Relaxed structures: amorphous Hf58Ta30Si12 oxide

A learned potential made each cell by melting and quenching, and DFT then relaxed it at 0 K.

A cell of the glass, with its volume free (Hf19O71Si4Ta10), relaxed in r2SCAN+rVV10:
104
Lattice="11.1978 0 0 0 11.1978 0 0 0 11.1978" pbc="T T T"
O 1.558 2.342 0.045
O 4.386 7.204 0.133
Hf 5.03 5.159 0.154
O 7.934 1.411 0.368
Hf 9.153 10.735 0.383
O 10.655 0.863 0.458
O 9.849 5.832 0.553
O 6.23 3.554 0.743
O 3.233 4.523 0.876
Ta 6.296 11.111 0.889
O 10.162 8.886 1.137
O 3.002 8.941 1.243
O 5.393 9.656 1.579
O 1.522 0.189 1.696
O 5.926 6.177 1.654
Hf 0.312 2.217 1.81
O 9.73 3.151 1.776
Hf 7.711 2.603 2.08
Hf 4.689 7.814 2.111
O 7.997 10.614 2.114
O 6.148 1.239 2.236
O 0.838 4.147 2.313
Ta 2.472 10.112 2.646
O 7.815 4.493 2.746
Hf 10.077 5.081 2.655
O 3.125 6.566 2.758
Hf 2.768 4.554 2.888
O 0.33 6.667 3.132
Hf 10.253 8.232 3.081
O 8.975 6.759 3.191
O 3.596 0.183 3.461
O 2.966 2.688 3.513
O 1.071 9.135 3.456
O 0.047 1.411 3.572
O 4.885 4.628 3.594
Ta 6.446 5.566 3.572
O 8.48 1.613 3.676
O 5.865 7.431 3.791
O 3.623 8.786 3.794
Ta 7.968 10.901 4.08
O 9.281 9.592 4.222
Si 3.688 1.539 4.345
Hf 2.068 7.367 4.323
O 9.929 4.127 4.495
O 6.317 10.26 4.564
O 1.914 5.28 4.795
O 5.14 1.69 5.052
Hf 10.175 1.988 5.077
O 7.204 5.335 5.302
Hf 5.161 8.677 5.341
O 0.507 7.778 5.631
O 8.66 0.519 5.78
O 2.857 1.169 5.754
O 0.757 2.904 5.929
O 3.637 7.272 5.961
Hf 8.932 4.912 6.137
O 6.757 8.228 6.387
O 4.151 9.97 6.411
O 11.114 0.613 6.508
Ta 1.527 4.537 6.549
O 8.897 2.93 6.556
O 9.193 7.066 6.618
Hf 4.807 0.529 6.685
O 3.425 4.675 6.853
O 10.878 5.197 6.909
Hf 1.614 1.508 7.266
Ta 11.133 7.211 7.289
Si 8.05 8.113 7.299
O 6.588 0.112 7.354
Ta 7.933 1.425 7.414
O 8.923 9.435 7.476
O 5.65 6.026 7.705
O 1.658 6.287 7.661
Ta 3.787 6.327 7.724
Hf 10.42 10.585 8.027
O 1.796 3.29 8.211
O 8.328 5.076 8.169
O 0.327 8.791 8.249
O 3.725 1.098 8.304
O 6.725 2.609 8.272
Si 6.991 5.903 8.613
O 9.106 0.853 8.7
O 7.54 7.441 8.726
O 0.914 0.431 8.835
O 3.469 8.027 8.794
O 10.228 6.828 9.201
O 3.602 5.447 9.554
Si 4.174 1.318 9.886
O 6.525 5.105 9.947
O 0.308 4.441 9.984
O 10.135 9.957 10
O 4.086 2.919 10.097
Ta 9.817 5.066 10.066
Hf 2.28 3.951 10.23
Hf 6.984 2.789 10.25
O 8.819 3.507 10.261
O 5.702 0.984 10.401
Hf 10.964 8.198 10.536
Ta 2.841 8.046 10.553
O 1.435 9.434 10.59
O 3.296 0.285 10.741
O 1.412 6.91 10.748
Hf 1.283 0.315 10.799
O 7.417 10.161 10.856

A cell of the glass, with its volume free (Hf19O71Si4Ta10), relaxed in r2SCAN+rVV10:
104
Lattice="10.9145 0 0 0 10.9145 0 0 0 10.9145" pbc="T T T"
Hf 3.444 2.431 0.144
O 7.429 0.441 0.306
O 4.013 7.453 0.293
O 8.596 3.1 0.373
O 1.304 7.162 0.765
O 10.145 0.918 1.116
Ta 0.593 5.114 1.142
Ta 0.58 8.885 1.211
O 2.963 9.296 1.399
Ta 8.196 1.707 1.493
O 6.864 5.101 1.635
O 0.439 3.396 1.725
O 3.727 3.508 1.748
O 6.547 7.713 1.926
O 9.776 8.68 1.907
O 2.493 1.234 2.02
O 6.558 2.357 2.229
Hf 3.187 7.284 2.244
O 2.073 5.47 2.52
O 10.263 5.798 2.541
Hf 0.533 1.59 2.621
O 0.884 10.36 2.582
Hf 7.952 8.962 2.659
O 8.006 0.082 2.825
O 4.597 5.888 2.792
Ta 3.202 10.567 2.828
Ta 6.514 6.142 3.12
O 1.444 8.093 3.098
O 4.847 0.558 3.168
O 9.278 2.181 3.202
Si 5.708 1.934 3.527
Ta 3.172 4.119 3.463
O 4.133 8.7 3.497
O 8.229 7.249 3.732
O 1.691 2.952 4.043
O 4.729 3.07 4.139
O 7.748 4.92 4.318
Ta 9.673 5.937 4.315
O 9.464 9.72 4.338
Ta 8.881 0.723 4.478
O 0.014 0.832 4.486
O 6.942 9.186 4.453
Hf 0.594 9.276 4.469
O 2.463 10.421 4.556
O 6.832 1.575 4.677
O 3.136 5.351 4.916
O 5.675 6.722 4.961
O 10.548 7.502 4.983
O 10.361 4.386 5.123
Hf 5.161 8.716 5.242
Hf 0.477 2.717 5.748
Hf 8.421 8.482 5.823
O 4.686 10.671 6.049
O 7.976 10.858 6.065
O 8.532 6.53 6.201
O 9.604 1.794 6.252
Hf 7.691 4.716 6.411
Hf 4.285 5.969 6.38
O 1.374 9.288 6.447
O 1.929 1.322 6.473
O 3.912 7.924 6.569
Ta 2.796 10.657 6.649
Hf 6.273 1.039 6.673
O 4.007 3.808 6.884
O 6.815 2.924 7.036
O 6.649 8.696 7.026
O 9.727 9.391 7.043
O 1.19 3.636 7.331
O 6.012 5.312 7.264
Hf 9.233 0.402 7.692
O 9.164 4.294 7.716
Si 2.669 3.956 7.818
O 2.782 5.622 7.974
O 5.028 1.476 8.169
Hf 0.534 8.784 8.327
O 7.362 0.539 8.395
Hf 5.397 3.575 8.538
O 10.154 7.284 8.547
O 2.857 10.382 8.47
O 0.09 10.769 8.533
Si 6.518 8.595 8.663
O 3.294 3.231 9.121
O 9.713 1.98 9.157
O 6.06 7.195 9.232
O 2.244 8.001 9.221
O 8.037 8.909 9.219
O 5.394 9.62 9.339
Ta 9.166 3.831 9.522
O 7.282 4.395 9.521
Si 9.179 7.825 9.741
Hf 5.918 0.681 9.909
O 4.811 5.128 9.907
Hf 3.078 6.193 9.927
Hf 3.398 9.439 10.24
Hf 0.21 0.845 10.279
O 5.46 2.565 10.405
O 10.434 4.878 10.415
O 10.335 8.819 10.395
O 1.56 2.084 10.521
O 8.418 6.736 10.629
Hf 6.561 5.894 10.691
O 1.381 10.128 10.76
O 4.091 0.4 10.875
O 2.123 4.815 10.892

A cell of the glass, with its volume free (Hf19O71Si4Ta10), relaxed in r2SCAN+rVV10:
104
Lattice="10.8924 0 0 0 10.8924 0 0 0 10.8924" pbc="T T T"
Ta 8.178 0.953 0.089
Hf 10.671 3.786 0.089
O 4.162 1.321 0.349
O 5.02 3.772 0.299
O 8.699 2.887 0.397
Hf 3.382 5.087 0.444
O 4.324 7.034 0.41
O 6.496 8.011 0.615
O 8.48 9.78 0.622
Hf 7.037 4.051 0.658
O 1.866 7.025 0.781
Si 3.098 8.103 0.762
O 1.682 4.335 0.979
O 6.571 0.677 1.079
O 10.178 5.336 1.253
Hf 10.652 7.333 1.398
O 0.102 2.718 1.749
O 9.145 0.844 1.813
Ta 5.12 1.6 1.957
Ta 5.591 6.963 1.997
O 0.188 9.168 1.996
O 6.806 5.539 2.106
O 3.658 8.668 2.212
O 4.076 5.67 2.333
O 6.556 2.873 2.409
O 8.837 7.833 2.475
Hf 9.35 9.809 2.587
O 3.615 2.548 2.761
Hf 0.523 4.519 2.858
O 4.77 0.112 3.009
O 6.076 8.772 2.952
Hf 9.936 2.007 3.308
Si 4.604 9.442 3.35
O 9.33 3.968 3.41
O 0.458 6.487 3.362
O 2.385 4.552 3.75
O 5.416 6.814 3.996
O 2.047 0.744 4.12
Hf 7.385 3.809 4.138
O 10.299 0.147 4.153
O 0.714 2.87 4.245
O 5.366 4.135 4.265
Hf 7.467 7.869 4.326
O 8.126 9.778 4.308
Ta 2.698 2.6 4.395
Ta 4.057 5.391 4.429
O 8.228 1.865 4.494
O 4.112 9.286 4.858
O 7.77 5.779 4.954
O 2.8 6.893 5.14
O 1.023 8.893 5.073
O 9.502 7.551 5.174
O 4.148 1.527 5.265
Hf 0.812 6.951 5.36
Ta 1.095 10.681 5.38
Hf 8.569 0.268 5.783
O 3.282 3.805 5.86
Si 8.997 6.21 5.938
O 10.283 5.206 5.962
O 6.409 8.295 5.952
O 7.081 3.532 6.07
O 4.672 5.893 6.372
Hf 4.278 7.898 6.4
O 6.474 0.103 6.456
O 10.536 0.365 6.543
O 2.495 0.006 6.716
Ta 4.661 0.621 6.779
O 0.755 2.486 7.181
O 8.608 9.626 7.241
O 8.48 1.634 7.406
O 1.738 5.321 7.372
O 8.523 6.772 7.392
O 0.205 7.312 7.411
O 4.62 9.647 7.52
O 5.361 2.231 7.656
Hf 10.869 4.185 7.724
Hf 3.709 4.655 7.672
Ta 7.309 3.026 7.792
O 2.707 8.062 7.826
Hf 6.686 9.222 7.805
O 8.587 4.365 8.192
O 5.719 7.478 8.249
Ta 0.034 1.062 8.436
Hf 9.865 8.484 8.415
O 0.49 9.813 8.399
O 5.814 4.525 8.464
Hf 7.102 6.083 8.688
Hf 2.577 10.02 8.692
O 4.036 0.645 8.768
Hf 1.48 6.775 8.991
O 3.312 3.294 9.18
O 10.426 2.769 9.261
O 1.574 0.861 9.385
O 3.205 5.793 9.425
O 7.989 8.124 9.391
O 0.357 5.125 9.492
O 9.436 0.462 9.641
Ta 4.73 2.217 9.656
O 6.753 10.239 9.714
O 6.793 2.305 9.838
O 10.711 7.686 10.128
O 7.559 5.564 10.491
O 2.854 9.158 10.486
Si 7.352 9.01 10.638

A cell of the glass, with its volume free (Hf19O71Si4Ta10), relaxed in r2SCAN+rVV10:
104
Lattice="11.1314 0 0 0 11.1314 0 0 0 11.1314" pbc="T T T"
Si 8.287 1.235 0.16
Ta 4.464 7.609 0.205
O 10.378 3.984 0.425
O 5.105 5.728 0.428
O 5.484 0.812 0.483
O 1.451 10.05 0.491
O 8.154 5.204 0.633
O 4.194 9.656 0.566
Ta 6.176 10.155 0.763
O 2.817 1.172 1.35
O 8.464 7.851 1.355
Hf 4.456 2.265 1.499
Si 9.426 4.711 1.588
O 8.14 1.502 1.749
O 6.137 3.637 1.678
Ta 2.262 10.638 2.03
O 4.366 7.538 2.14
O 2.701 5.792 2.219
O 10.481 5.755 2.261
Hf 4.909 5.31 2.459
O 6.701 9.74 2.458
O 0.485 3.019 2.773
O 8.789 3.89 2.825
O 3.775 3.562 2.917
Hf 1.068 4.948 2.899
O 6.495 6.399 3
O 0.941 0.277 3.123
O 5.519 1.409 3.141
O 1.615 8.937 3.112
Hf 7.327 2.666 3.22
Hf 7.749 8.034 3.163
O 3.789 10.46 3.257
Hf 2.937 7.423 3.591
O 9.58 8.799 4.101
O 6.019 4.095 4.167
Hf 0.751 2.034 4.376
O 4.189 5.818 4.441
O 1.301 6.448 4.366
Hf 0.245 9.836 4.397
Ta 4.451 0.6 4.481
O 8.336 6.497 4.554
O 2.825 1.696 4.656
O 1.715 4.047 4.695
O 10.429 0.444 4.845
O 6.392 8.2 4.848
Hf 3.835 3.695 5.013
Hf 6.43 5.908 5.109
O 7.604 1.937 5.169
O 3.581 8.416 5.261
Hf 9.765 7.36 5.593
O 5.452 10.616 5.559
O 5.008 2.131 5.714
O 10.429 2.808 5.743
O 1.745 10.443 5.729
O 0.406 8.364 5.931
O 10.49 5.539 6.076
Hf 1.37 5.461 6.248
Hf 9.168 0.971 6.3
Ta 5.387 8.845 6.36
O 5.117 4.433 6.548
O 7.605 4.632 6.456
Ta 2.258 8.902 6.696
Ta 6.473 2.862 6.83
O 5.63 6.898 6.803
O 2.422 3.777 6.902
Hf 9.476 4.009 6.983
O 2.559 6.88 7.018
O 8.683 7.744 7.117
O 8.807 10.361 7.129
O 8.312 2.426 7.48
O 3.89 9.439 7.529
O 10.66 1.097 7.738
O 6.598 9.234 7.744
O 6.167 1.283 7.93
Si 8.213 9.082 7.93
O 0.779 5.598 8.258
Hf 5.332 5.628 8.307
O 3.727 2.245 8.52
Si 2.743 3.497 8.491
O 1.676 8.757 8.598
O 6.084 3.698 8.731
O 10.184 3.587 8.819
O 3.452 4.904 8.929
Hf 2.31 6.738 9.177
Ta 0.032 1.67 9.365
O 1.415 3.168 9.414
O 4.387 7.128 9.351
Ta 5.208 1.567 9.539
O 8.568 8.777 9.459
O 1.387 0.427 9.556
O 6.892 5.942 9.61
O 4.265 11.107 9.565
Ta 11.063 4.944 10.014
O 9.886 6.349 10.014
Hf 2.609 10.005 9.993
O 7.32 2.309 10.485
O 9.8 1.281 10.635
Hf 8.184 7.235 10.649
O 1.485 5.681 10.718
O 4.69 3.072 10.797
Hf 6.567 4.225 10.829
O 2.66 7.966 10.82
O 6.243 8.381 11.012
O 7.701 10.855 10.985

A cell of the glass, with its volume free (Hf19O71Si4Ta10), relaxed in r2SCAN+rVV10:
104
Lattice="11.0265 0 0 0 11.0265 0 0 0 11.0265" pbc="T T T"
O 4.713 1.588 0.159
O 8.791 3.299 0.232
Hf 9.659 8.193 0.271
O 1.55 8.791 0.328
Ta 1.975 3.882 0.383
O 4.852 9.78 0.581
Si 10.099 2.421 0.722
O 3.854 4.393 0.657
O 9.457 6.208 0.895
O 4.211 7.004 0.87
O 0.145 3.615 1.035
O 7.804 8.691 0.957
Ta 8.042 4.984 1.067
O 1.504 5.725 1.088
Ta 5.932 8.249 1.11
Hf 3.452 0.252 1.21
O 10.116 10.024 1.333
O 1.432 0.018 1.444
O 2.479 2.405 1.586
O 6.591 6.281 1.577
O 6.533 3.857 1.775
Ta 4.896 5.197 1.94
O 10.858 7.785 1.963
O 9.66 1.737 2.14
O 7.334 0.59 2.179
Ta 1.215 9.207 2.225
Hf 0.019 5.775 2.487
O 3.121 9.535 2.57
Ta 8.914 10.805 2.632
O 4.835 0.556 2.711
O 9.318 4.492 2.719
Hf 6.136 2.173 2.835
O 5.587 8.488 2.919
O 4.448 3.545 3.054
O 4.103 6.108 3.335
O 1.412 4.65 3.425
Hf 2.47 3.019 3.463
O 1.765 7.665 3.462
O 0.59 2.264 3.887
Hf 3.863 8.027 3.885
O 8.495 9.438 3.91
O 0.612 9.976 3.899
O 2.749 0.964 4.05
Hf 9.647 2.804 3.983
O 7.602 2.67 4.168
Si 4.301 0.507 4.268
O 9.538 0.62 4.297
O 10.549 6.749 4.396
O 5.231 1.781 4.724
O 7.452 6.217 4.971
Hf 0.685 0.665 5.103
O 4.727 10.256 5.142
O 9.883 4.398 5.307
Hf 0.704 8.331 5.27
O 2.727 8.555 5.544
O 4.892 7.022 5.625
Ta 9.216 6.215 5.653
O 5.743 4.363 5.776
Hf 8.792 10.098 5.771
Si 6.079 5.923 5.912
O 7.378 0.503 6
O 10.368 2.041 6.129
Hf 6.691 2.593 6.06
O 10.806 10.092 6.169
O 2.06 1.087 6.384
O 9.516 7.988 6.369
Hf 5.727 10.586 6.971
Ta 10.529 3.648 7.125
O 1.152 7.564 7.13
O 8.136 3.464 7.192
O 1.351 3.787 7.222
Hf 3.376 7.511 7.17
O 7.463 9.376 7.223
O 5.54 1.593 7.33
O 3.384 5.529 7.371
O 9.934 5.696 7.415
O 6.755 6.213 7.39
O 5.112 8.61 7.717
O 3.531 10.428 7.763
Si 2.458 0.627 7.861
O 3.327 1.903 8.424
Ta 2.963 4.003 8.44
Hf 10.588 7.618 8.432
Hf 6.983 7.835 8.466
O 1.08 0.278 8.594
O 10.118 3.384 8.916
O 4.782 3.728 9.024
O 5.697 10.908 9.081
Hf 8.17 3.695 9.205
O 3.069 7.93 9.151
Ta 5.217 1.841 9.399
O 8.735 7.579 9.39
O 7.039 2.185 9.593
Hf 4.322 9.518 9.583
O 10.506 9.316 9.695
O 2.473 5.242 9.798
O 1.787 2.974 9.851
O 0.34 6.891 10.01
O 5.88 8.076 10.085
O 7.485 5.211 10.29
O 2.875 10.784 10.345
Hf 0.718 10.748 10.438
O 10.551 1.292 10.74
Hf 2.333 7.019 10.802

A cell of the glass, with its volume free (Hf19O69Si3Ta10), relaxed in r2SCAN+rVV10:
101
Lattice="11.161 0 0 0 11.161 0 0 0 11.161" pbc="T T T"
O 4.415 5.374 0.252
Hf 10.913 3.362 0.584
Hf 3.647 9.894 0.597
O 9.241 1.981 0.675
O 3.645 7.924 0.672
O 5.615 2.936 0.767
Hf 10.244 7.824 0.874
O 8.703 9.242 0.911
Ta 8.872 0.054 1.015
Hf 2.489 6.216 1.112
O 8.973 6.316 1.381
Hf 5.351 6.775 1.53
O 6.106 8.696 1.54
Ta 4.659 1.707 1.721
O 1.255 4.539 1.678
O 1.012 7.492 1.801
O 2.963 2.408 2.025
O 2.192 9.934 2.105
O 4.723 10.916 2.066
O 7.36 0.017 2.164
O 10.376 11.004 2.154
O 6.669 5.524 2.34
O 0.155 2.429 2.441
Si 8.235 5.548 2.625
O 3.767 6.07 2.584
O 9.046 4.095 2.716
O 10.32 8.453 2.992
Ta 1.714 3.367 3.179
Ta 1.069 8.974 3.198
Ta 6.115 9.94 3.288
O 5.335 2.012 3.438
O 7.603 8.946 3.748
Hf 10.743 0.943 3.756
O 8.918 1.665 3.836
O 4.685 8.778 3.822
Si 8.647 3.223 4.059
O 8.545 6.208 4.057
O 7.165 3.664 4.377
O 3.342 3.397 4.473
O 0.474 10.387 4.491
O 1.243 1.882 4.585
O 1.131 4.482 4.646
Hf 9.114 7.961 4.555
O 1.879 8.106 4.618
Ta 5.342 3.442 4.782
O 6.048 10.684 5.155
O 3.235 10.906 5.249
O 5.183 5.203 5.397
O 9.453 3.557 5.472
Hf 3.699 8.827 5.606
O 10.418 7.353 5.985
O 10.512 0.947 6.086
Ta 2.062 3.514 6.095
Hf 1.444 0.227 6.222
O 5.464 2.439 6.287
O 8.319 8.685 6.301
O 5.496 7.731 6.353
Hf 4.601 0.599 6.508
O 2.758 1.805 6.671
O 2.953 7.214 6.771
Hf 0.977 7.798 6.805
O 1.868 9.557 6.84
Ta 10.032 2.535 6.924
Hf 6.526 9.379 6.924
Hf 4.585 6.044 7.044
O 3.053 4.643 7.059
O 4.522 9.807 7.162
O 0.493 3.348 7.291
O 6.43 0.113 7.82
Hf 9.166 7.835 7.996
O 10.78 9.116 7.994
O 1.104 0.583 8.328
O 8.871 2.231 8.329
O 8.622 5.974 8.349
O 0.327 6.665 8.353
O 4.055 0.747 8.516
O 5.293 5.233 8.694
O 7.369 8.776 8.667
Ta 5.692 0.442 9.543
O 6.096 2.324 9.468
Hf 0.379 10.192 9.519
Hf 2.504 1.421 9.741
O 3.534 3.17 9.799
Si 0.718 6.72 9.907
Hf 8.075 2.509 10.171
Ta 5.104 4.106 10.203
O 9.082 7.794 10.175
O 9.587 3.926 10.334
Hf 8.552 5.739 10.293
O 2.134 6.111 10.262
O 5.374 9.826 10.361
O 7.148 4.291 10.453
O 0.525 8.298 10.469
O 2.169 10.597 10.487
O 10.088 10.849 10.549
O 7.453 0.434 10.59
O 0.958 2.327 10.713
Hf 7.148 8.722 10.79
O 10.769 6.016 10.906
O 6.72 6.842 10.942
O 4.164 0.846 11.041
